Relaxed crystal structures

Bi4Ge5IrO18 (Pm), relaxed in r2SCAN:
{"group": "Pm", "cell": {"a": 6.947, "b": 9.889, "c": 6.972, "beta": 119.43}, "sites": [["Bi", "2c", 0, 0.2148, 0], ["Bi", "2c", 0.3336, 0.2796, 0.6747], ["Ge", "1a", 0.4516, 0, 0.4178], ["Ge", "1a", 0.596, 0, 0.05], ["Ge", "1a", 0.9623, 0, 0.558], ["Ge", "1b", 0.378, 0.5, 0.1237], ["Ge", "1b", 0.7822, 0.5, 0.64], ["Ir", "1b", 0.8694, 0.5, 0.2245], ["O", "1a", 0.403, 0, 0.1427], ["O", "1a", 0.7355, 0, 0.6084], ["O", "1a", 0.8716, 0, 0.2754], ["O", "1b", 0.5054, 0.5, 0.4103], ["O", "1b", 0.5684, 0.5, 0.0171], ["O", "1b", 0.9962, 0.5, 0.5755], ["O", "2c", 0.0022, 0.3339, 0.2755], ["O", "2c", 0.0993, 0.1462, 0.696], ["O", "2c", 0.2466, 0.3489, 0.0086], ["O", "2c", 0.3192, 0.1471, 0.4225], ["O", "2c", 0.5925, 0.1481, 0.9149], ["O", "2c", 0.7633, 0.3542, 0.7735]]}

Bi3HfGe6O18 (P1), relaxed in r2SCAN:
{"group": "P1", "cell": {"a": 7.043, "b": 6.835, "c": 10.164, "alpha": 88.69, "beta": 89.99, "gamma": 120.6}, "sites": [["Hf", "1a", 0.6577, 0.3235, 0.0053], ["Bi", "1a", 0.3366, 0.6831, 0.9944], ["Bi", "1a", 0.3296, 0.6539, 0.5059], ["Bi", "1a", 0.6692, 0.3409, 0.4823], ["Ge", "1a", 0.0078, 0.7391, 0.247], ["Ge", "1a", 0.9357, 0.2295, 0.7551], ["Ge", "1a", 0.2854, 0.0653, 0.7552], ["Ge", "1a", 0.7244, 0.9755, 0.25], ["Ge", "1a", 0.2458, 0.2753, 0.2383], ["Ge", "1a", 0.7732, 0.7085, 0.7407], ["O", "1a", 0.7785, 0.761, 0.2933], ["O", "1a", 0.2047, 0.2701, 0.7503], ["O", "1a", 0.0526, 0.7906, 0.7434], ["O", "1a", 0.9783, 0.2323, 0.237], ["O", "1a", 0.2321, 0.0131, 0.2124], ["O", "1a", 0.7349, 0.9397, 0.7637], ["O", "1a", 0.6511, 0.5995, 0.5912], ["O", "1a", 0.3493, 0.3948, 0.3909], ["O", "1a", -0.1043, 0.5552, 0.1179], ["O", "1a", 0.9135, 0.3444, 0.9008], ["O", "1a", 0.4431, 0.0829, 0.62], ["O", "1a", 0.5573, 0.9554, 0.3821], ["O", "1a", 0.4197, 0.426, 0.1032], ["O", "1a", 0.6367, 0.5227, 0.8708], ["O", "1a", 0.9306, 0.3643, 0.6095], ["O", "1a", 0.0636, 0.627, 0.3862], ["O", "1a", 0.6117, 0.9896, 0.0973], ["O", "1a", 0.3967, 0.0524, 0.907]]}

Bi3PdGe6O18 (P1), relaxed in r2SCAN:
{"group": "P1", "cell": {"a": 7.139, "b": 6.885, "c": 9.807, "alpha": 86.82, "beta": 91.16, "gamma": 120.26}, "sites": [["Pd", "1a", 0.6634, 0.2552, -0.0172], ["Bi", "1a", 0.3112, 0.6662, 0.9806], ["Bi", "1a", 0.328, 0.6537, 0.5258], ["Bi", "1a", 0.6753, 0.3495, 0.4735], ["Ge", "1a", 0.0643, 0.783, 0.2429], ["Ge", "1a", 0.9371, 0.209, 0.7558], ["Ge", "1a", 0.2915, 0.0707, 0.749], ["Ge", "1a", 0.7084, 0.9333, 0.2432], ["Ge", "1a", 0.2121, 0.2945, 0.2668], ["Ge", "1a", 0.7912, 0.6903, 0.7509], ["O", "1a", 0.7985, 0.7388, 0.2608], ["O", "1a", 0.2077, 0.2691, 0.7349], ["O", "1a", 0.0718, 0.7911, 0.7435], ["O", "1a", 0.9353, 0.207, 0.2579], ["O", "1a", 0.2575, 0.0718, 0.2356], ["O", "1a", 0.7487, 0.9202, 0.7736], ["O", "1a", 0.6703, 0.5979, 0.5936], ["O", "1a", 0.3202, 0.3776, 0.4287], ["O", "1a", 0.0632, 0.6641, 0.0921], ["O", "1a", 0.9556, 0.331, 0.9123], ["O", "1a", 0.4635, 0.0878, 0.6235], ["O", "1a", 0.5461, 0.9083, 0.3795], ["O", "1a", 0.3724, 0.5153, 0.1536], ["O", "1a", 0.655, 0.5098, 0.8903], ["O", "1a", 0.9183, 0.3572, 0.6137], ["O", "1a", 0.075, 0.6389, 0.3922], ["O", "1a", 0.606, 0.9601, 0.0814], ["O", "1a", 0.3712, 0.0515, 0.9191]]}

Bi3Ge6WO18 (P1), relaxed in r2SCAN:
{"group": "P1", "cell": {"a": 6.938, "b": 7.107, "c": 10.085, "alpha": 84.11, "beta": 90.15, "gamma": 118.2}, "sites": [["W", "1a", 0.7098, 0.242, -0.0478], ["Bi", "1a", 0.3256, 0.6714, 0.9984], ["Bi", "1a", 0.3142, 0.6414, 0.528], ["Bi", "1a", 0.6698, 0.3414, 0.4695], ["Ge", "1a", 0.0899, 0.8151, 0.2571], ["Ge", "1a", 0.8732, 0.1606, 0.7547], ["Ge", "1a", 0.2706, 0.0464, 0.7428], ["Ge", "1a", 0.7147, 0.9485, 0.2507], ["Ge", "1a", 0.208, 0.3007, 0.2852], ["Ge", "1a", 0.7831, 0.6729, 0.736], ["O", "1a", 0.8144, 0.765, 0.2621], ["O", "1a", 0.1535, 0.2117, 0.7658], ["O", "1a", 0.0681, 0.7721, 0.7464], ["O", "1a", 0.9237, 0.2078, 0.2789], ["O", "1a", 0.2664, 0.0884, 0.2691], ["O", "1a", 0.7112, 0.8766, 0.747], ["O", "1a", 0.6646, 0.572, 0.5904], ["O", "1a", 0.3147, 0.3838, 0.4381], ["O", "1a", 0.1304, 0.7585, 0.1014], ["O", "1a", 0.9819, 0.3771, 0.9979], ["O", "1a", 0.4286, 0.0788, 0.603], ["O", "1a", 0.5201, 0.8908, 0.3752], ["O", "1a", 0.3738, 0.5097, 0.1675], ["O", "1a", 0.6706, 0.4815, 0.8771], ["O", "1a", 0.9064, 0.3171, 0.601], ["O", "1a", 0.0691, 0.6348, 0.3949], ["O", "1a", 0.6248, 0.9758, 0.0868], ["O", "1a", 0.4248, 0.052, 0.8836]]}

Bi4Ge5IrO18 (Pm), relaxed in r2SCAN:
{"group": "Pm", "cell": {"a": 6.806, "b": 10.036, "c": 6.912, "beta": 118.56}, "sites": [["Bi", "2c", 0, 0.2168, 0], ["Bi", "2c", 0.3393, 0.2759, 0.6686], ["Ge", "1a", 0.4487, 0, 0.4048], ["Ge", "1a", 0.5982, 0, 0.0382], ["Ge", "1a", 0.9659, 0, 0.5483], ["Ge", "1b", 0.393, 0.5, 0.1099], ["Ge", "1b", 0.7817, 0.5, 0.6348], ["Ir", "1b", 0.8888, 0.5, 0.254], ["O", "1a", 0.3988, 0, 0.1283], ["O", "1a", 0.7332, 0, 0.5965], ["O", "1a", 0.875, 0, 0.2635], ["O", "1b", 0.5101, 0.5, 0.3987], ["O", "1b", 0.5878, 0.5, 0.0032], ["O", "1b", 1.0143, 0.5, 0.5776], ["O", "2c", -0.0484, 0.3182, 0.2585], ["O", "2c", 0.1032, 0.1433, 0.6896], ["O", "2c", 0.2503, 0.3518, 0.0031], ["O", "2c", 0.3169, 0.1465, 0.4098], ["O", "2c", 0.5955, 0.1447, 0.899], ["O", "2c", 0.7652, 0.3526, 0.7594]]}

Bi3CuGe6O18 (P1), relaxed in r2SCANh:
{"group": "P1", "cell": {"a": 7.216, "b": 6.811, "c": 9.734, "alpha": 85.1, "beta": 92.53, "gamma": 120.64}, "sites": [["Cu", "1a", 0.6671, 0.214, -0.0443], ["Bi", "1a", 0.2924, 0.661, 0.9798], ["Bi", "1a", 0.3314, 0.6528, 0.5223], ["Bi", "1a", 0.6825, 0.3496, 0.4729], ["Ge", "1a", 0.0599, 0.7816, 0.2395], ["Ge", "1a", 0.9443, 0.1984, 0.7606], ["Ge", "1a", 0.3081, 0.081, 0.7561], ["Ge", "1a", 0.7077, 0.9307, 0.2372], ["Ge", "1a", 0.2075, 0.2936, 0.2715], ["Ge", "1a", 0.8104, 0.6797, 0.7437], ["O", "1a", 0.7968, 0.7343, 0.2574], ["O", "1a", 0.2146, 0.2723, 0.7419], ["O", "1a", 0.0892, 0.7935, 0.75], ["O", "1a", 0.9338, 0.2038, 0.2592], ["O", "1a", 0.2511, 0.0728, 0.2362], ["O", "1a", 0.7655, 0.9025, 0.7819], ["O", "1a", 0.7, 0.6179, 0.5803], ["O", "1a", 0.3148, 0.3685, 0.4353], ["O", "1a", 0.0567, 0.6701, 0.0871], ["O", "1a", 0.9486, 0.3123, 0.9181], ["O", "1a", 0.4715, 0.0939, 0.6293], ["O", "1a", 0.5414, 0.9023, 0.3691], ["O", "1a", 0.3649, 0.5301, 0.1629], ["O", "1a", 0.6568, 0.4436, 0.8566], ["O", "1a", 0.9208, 0.3493, 0.6166], ["O", "1a", 0.0754, 0.6331, 0.3903], ["O", "1a", 0.6166, 0.9593, 0.0683], ["O", "1a", 0.3781, 0.0504, 0.9292]]}

Bi3CuGe6O18 (P1), relaxed in r2SCAN:
{"group": "P1", "cell": {"a": 7.101, "b": 6.897, "c": 9.92, "alpha": 85.65, "beta": 91.77, "gamma": 120.97}, "sites": [["Cu", "1a", 0.6651, 0.2462, -0.0227], ["Bi", "1a", 0.3208, 0.6724, 0.9847], ["Bi", "1a", 0.3261, 0.6483, 0.525], ["Bi", "1a", 0.666, 0.3362, 0.4702], ["Ge", "1a", 0.0762, 0.7912, 0.2401], ["Ge", "1a", 0.9252, 0.185, 0.7543], ["Ge", "1a", 0.2836, 0.0486, 0.734], ["Ge", "1a", 0.7077, 0.9293, 0.2418], ["Ge", "1a", 0.2171, 0.2984, 0.2698], ["Ge", "1a", 0.7764, 0.6623, 0.7631], ["O", "1a", 0.8079, 0.7433, 0.2594], ["O", "1a", 0.1991, 0.244, 0.7443], ["O", "1a", 0.0603, 0.7665, 0.752], ["O", "1a", 0.9397, 0.2084, 0.2467], ["O", "1a", 0.2717, 0.0838, 0.2362], ["O", "1a", 0.7326, 0.8925, 0.7729], ["O", "1a", 0.6466, 0.5457, 0.6142], ["O", "1a", 0.3186, 0.3709, 0.4319], ["O", "1a", 0.0797, 0.6926, 0.0855], ["O", "1a", 0.9327, 0.3123, 0.9026], ["O", "1a", 0.4147, 0.0499, 0.5905], ["O", "1a", 0.5623, 0.9079, 0.3851], ["O", "1a", 0.3839, 0.5377, 0.167], ["O", "1a", 0.6576, 0.498, 0.9128], ["O", "1a", 0.905, 0.322, 0.6066], ["O", "1a", 0.0827, 0.6351, 0.3854], ["O", "1a", 0.5958, 0.9688, 0.087], ["O", "1a", 0.428, 0.0402, 0.8787]]}

Bi4RhGe5O18 (P1), relaxed in r2SCAN:
{"group": "P1", "cell": {"a": 6.767, "b": 7.061, "c": 9.963, "alpha": 91.73, "beta": 88.33, "gamma": 120.12}, "sites": [["Bi", "1a", 0.6667, 0.3333, 0.0265], ["Bi", "1a", 0.3515, 0.6801, 0.9625], ["Bi", "1a", 0.3159, 0.6302, 0.5292], ["Bi", "1a", 0.6733, 0.3349, 0.4627], ["Rh", "1a", 0.1422, 0.8061, 0.2697], ["Ge", "1a", 0.9294, 0.2074, 0.7459], ["Ge", "1a", 0.3055, 0.0643, 0.7434], ["Ge", "1a", 0.7038, 0.9056, 0.2289], ["Ge", "1a", 0.2162, 0.2947, 0.2428], ["Ge", "1a", 0.7854, 0.6986, 0.7463], ["O", "1a", 0.8148, 0.7367, 0.2614], ["O", "1a", 0.2116, 0.2541, 0.7416], ["O", "1a", 0.0775, 0.7877, 0.7402], ["O", "1a", 0.9183, 0.1868, 0.2637], ["O", "1a", 0.3011, 0.101, 0.2015], ["O", "1a", 0.736, 0.9239, 0.7467], ["O", "1a", 0.6507, 0.5604, 0.5997], ["O", "1a", 0.3343, 0.3904, 0.4022], ["O", "1a", 0.0914, 0.6728, 0.1007], ["O", "1a", 0.9289, 0.3523, 0.8891], ["O", "1a", 0.4524, 0.0677, 0.598], ["O", "1a", 0.4627, 0.8484, 0.3339], ["O", "1a", 0.3667, 0.4745, 0.1142], ["O", "1a", 0.647, 0.564, 0.892], ["O", "1a", 0.9371, 0.3392, 0.598], ["O", "1a", 0.0442, 0.6199, 0.4165], ["O", "1a", 0.6298, 0.94, 0.0689], ["O", "1a", 0.4306, 0.0745, 0.8947]]}

Bi3Ge6MoO18 (P3), relaxed in r2SCAN:
{"group": "P3", "cell": {"a": 6.863, "c": 9.999}, "sites": [["Bi", "1a", 0, 0, 0], ["Bi", "1a", 0, 0, 0.4515], ["Bi", "1b", "1/3", "2/3", 0.5069], ["Ge", "3d", 0.3762, 0.1014, 0.7304], ["Ge", "3d", 0.4482, 0.4108, 0.2261], ["Mo", "1b", "1/3", "2/3", 0.9677], ["O", "3d", 0.0237, 0.2638, 0.582], ["O", "3d", 0.0448, 0.2839, 0.8753], ["O", "3d", 0.0907, 0.6731, 0.0752], ["O", "3d", 0.0985, 0.6885, 0.3716], ["O", "3d", 0.3928, 0.1293, 0.2266], ["O", "3d", 0.4533, 0.3859, 0.7297]]}

Bi3Ge6MoO18 (P3), relaxed in r2SCANh:
{"group": "P3", "cell": {"a": 6.856, "c": 9.97}, "sites": [["Bi", "1a", 0, 0, 0], ["Bi", "1a", 0, 0, 0.4526], ["Bi", "1b", "1/3", "2/3", 0.5061], ["Ge", "3d", 0.376, 0.1021, 0.7307], ["Ge", "3d", 0.4483, 0.4105, 0.2265], ["Mo", "1b", "1/3", "2/3", 0.9684], ["O", "3d", 0.0221, 0.2618, 0.5825], ["O", "3d", 0.0438, 0.2818, 0.8753], ["O", "3d", 0.0907, 0.6726, 0.076], ["O", "3d", 0.0988, 0.6874, 0.3719], ["O", "3d", 0.3944, 0.1304, 0.2274], ["O", "3d", 0.455, 0.3864, 0.7305]]}

Bi3PtGe6O18 (P1), relaxed in r2SCAN:
{"group": "P1", "cell": {"a": 7.155, "b": 6.826, "c": 9.9, "alpha": 87.97, "beta": 92.15, "gamma": 121.92}, "sites": [["Pt", "1a", 0.6794, 0.3054, -0.0017], ["Bi", "1a", 0.2946, 0.671, 0.9738], ["Bi", "1a", 0.3195, 0.6511, 0.5185], ["Bi", "1a", 0.6622, 0.3408, 0.4698], ["Ge", "1a", 0.0297, 0.7625, 0.2341], ["Ge", "1a", 0.9395, 0.2199, 0.7457], ["Ge", "1a", 0.2985, 0.0839, 0.7481], ["Ge", "1a", 0.6942, 0.9342, 0.2422], ["Ge", "1a", 0.2083, 0.2917, 0.2552], ["Ge", "1a", 0.7849, 0.6995, 0.755], ["O", "1a", 0.7701, 0.7268, 0.2566], ["O", "1a", 0.2112, 0.2788, 0.7266], ["O", "1a", 0.0677, 0.7976, 0.7571], ["O", "1a", 0.9338, 0.2073, 0.2688], ["O", "1a", 0.2309, 0.0572, 0.2085], ["O", "1a", 0.7365, 0.9281, 0.7576], ["O", "1a", 0.6585, 0.5806, 0.6014], ["O", "1a", 0.3297, 0.3806, 0.4154], ["O", "1a", 0.0026, 0.6096, 0.0865], ["O", "1a", 0.9636, 0.3414, 0.9019], ["O", "1a", 0.4488, 0.0787, 0.6181], ["O", "1a", 0.5393, 0.9139, 0.3787], ["O", "1a", 0.3546, 0.5241, 0.1464], ["O", "1a", 0.6598, 0.553, 0.9035], ["O", "1a", 0.9221, 0.3623, 0.603], ["O", "1a", 0.0647, 0.6456, 0.385], ["O", "1a", 0.6035, 0.9863, 0.0852], ["O", "1a", 0.395, 0.0825, 0.9152]]}

AgBi3Ge6O18 (P1), relaxed in r2SCAN:
{"group": "P1", "cell": {"a": 7.247, "b": 6.883, "c": 9.752, "alpha": 86.14, "beta": 92.04, "gamma": 119.99}, "sites": [["Ag", "1a", 0.6666, 0.2334, -0.0381], ["Bi", "1a", 0.2916, 0.662, 0.9758], ["Bi", "1a", 0.3299, 0.6557, 0.5188], ["Bi", "1a", 0.676, 0.3517, 0.4735], ["Ge", "1a", 0.0565, 0.78, 0.2395], ["Ge", "1a", 0.9493, 0.2139, 0.7544], ["Ge", "1a", 0.2985, 0.0809, 0.7521], ["Ge", "1a", 0.7085, 0.9321, 0.2394], ["Ge", "1a", 0.2047, 0.2912, 0.2641], ["Ge", "1a", 0.8065, 0.697, 0.7389], ["O", "1a", 0.794, 0.7341, 0.2574], ["O", "1a", 0.2128, 0.277, 0.7239], ["O", "1a", 0.083, 0.7999, 0.7401], ["O", "1a", 0.9312, 0.2028, 0.2583], ["O", "1a", 0.2466, 0.0663, 0.2375], ["O", "1a", 0.7671, 0.9247, 0.7731], ["O", "1a", 0.6893, 0.6221, 0.5776], ["O", "1a", 0.3193, 0.3785, 0.4255], ["O", "1a", 0.0539, 0.6648, 0.0872], ["O", "1a", 0.9734, 0.33, 0.9156], ["O", "1a", 0.4736, 0.0993, 0.6307], ["O", "1a", 0.5405, 0.9058, 0.37], ["O", "1a", 0.3578, 0.5101, 0.1483], ["O", "1a", 0.6542, 0.4845, 0.8611], ["O", "1a", 0.9181, 0.3668, 0.6173], ["O", "1a", 0.0725, 0.633, 0.3882], ["O", "1a", 0.6097, 0.9501, 0.0722], ["O", "1a", 0.3529, 0.0594, 0.9292]]}

Bi3ZrGe6O18 (P3), relaxed in r2SCAN:
{"group": "P3", "cell": {"a": 6.912, "c": 9.882}, "sites": [["Bi", "1a", 0, 0, 0], ["Bi", "1a", 0, 0, 0.4472], ["Bi", "1b", "1/3", "2/3", 0.5061], ["Zr", "1b", "1/3", "2/3", 0.9551], ["Ge", "3d", 0.3777, 0.1019, 0.7281], ["Ge", "3d", 0.4466, 0.4065, 0.2225], ["O", "3d", 0.0204, 0.2636, 0.5777], ["O", "3d", 0.0444, 0.2804, 0.8733], ["O", "3d", 0.088, 0.6702, 0.0691], ["O", "3d", 0.0981, 0.691, 0.3681], ["O", "3d", 0.3962, 0.1286, 0.2221], ["O", "3d", 0.4542, 0.3848, 0.7322]]}

Bi4RhGe5O18 (Pm), relaxed in r2SCAN:
{"group": "Pm", "cell": {"a": 6.976, "b": 9.871, "c": 6.977, "beta": 119.75}, "sites": [["Bi", "2c", 0, 0.2149, 0], ["Bi", "2c", 0.3346, 0.2806, 0.6791], ["Ge", "1a", 0.4517, 0, 0.4215], ["Ge", "1a", 0.5947, 0, 0.053], ["Ge", "1a", 0.9617, 0, 0.5608], ["Ge", "1b", 0.3781, 0.5, 0.1235], ["Ge", "1b", 0.7735, 0.5, 0.6398], ["Rh", "1b", 0.8778, 0.5, 0.2316], ["O", "1a", 0.403, 0, 0.146], ["O", "1a", 0.7362, 0, 0.6119], ["O", "1a", 0.8706, 0, 0.278], ["O", "1b", 0.4973, 0.5, 0.4106], ["O", "1b", 0.5698, 0.5, 0.025], ["O", "1b", 0.9811, 0.5, 0.5694], ["O", "2c", 0.0095, 0.3362, 0.2751], ["O", "2c", 0.098, 0.147, 0.6976], ["O", "2c", 0.2426, 0.3495, 0.0057], ["O", "2c", 0.32, 0.1475, 0.4262], ["O", "2c", 0.5911, 0.1481, 0.9176], ["O", "2c", 0.7596, 0.3549, 0.7777]]}

Bi4RhGe5O18 (Pm), relaxed in r2SCAN:
{"group": "Pm", "cell": {"a": 6.863, "b": 9.995, "c": 6.943, "beta": 119.24}, "sites": [["Bi", "2c", 0, 0.2154, 0], ["Bi", "2c", 0.3398, 0.2775, 0.6755], ["Ge", "1a", 0.4506, 0, 0.4137], ["Ge", "1a", 0.5968, 0, 0.046], ["Ge", "1a", 0.9658, 0, 0.5554], ["Ge", "1b", 0.3892, 0.5, 0.1149], ["Ge", "1b", 0.7749, 0.5, 0.6387], ["Rh", "1b", 0.899, 0.5, 0.2543], ["O", "1a", 0.4005, 0, 0.1371], ["O", "1a", 0.7363, 0, 0.6055], ["O", "1a", 0.8741, 0, 0.2713], ["O", "1b", 0.5026, 0.5, 0.4031], ["O", "1b", 0.5842, 0.5, 0.0177], ["O", "1b", -0.0029, 0.5, 0.5774], ["O", "2c", 0.9679, 0.3212, 0.2621], ["O", "2c", 0.1027, 0.1446, 0.6948], ["O", "2c", 0.2448, 0.3516, 0.005], ["O", "2c", 0.3195, 0.1469, 0.4183], ["O", "2c", 0.5939, 0.1453, 0.9073], ["O", "2c", 0.7594, 0.3532, 0.7674]]}
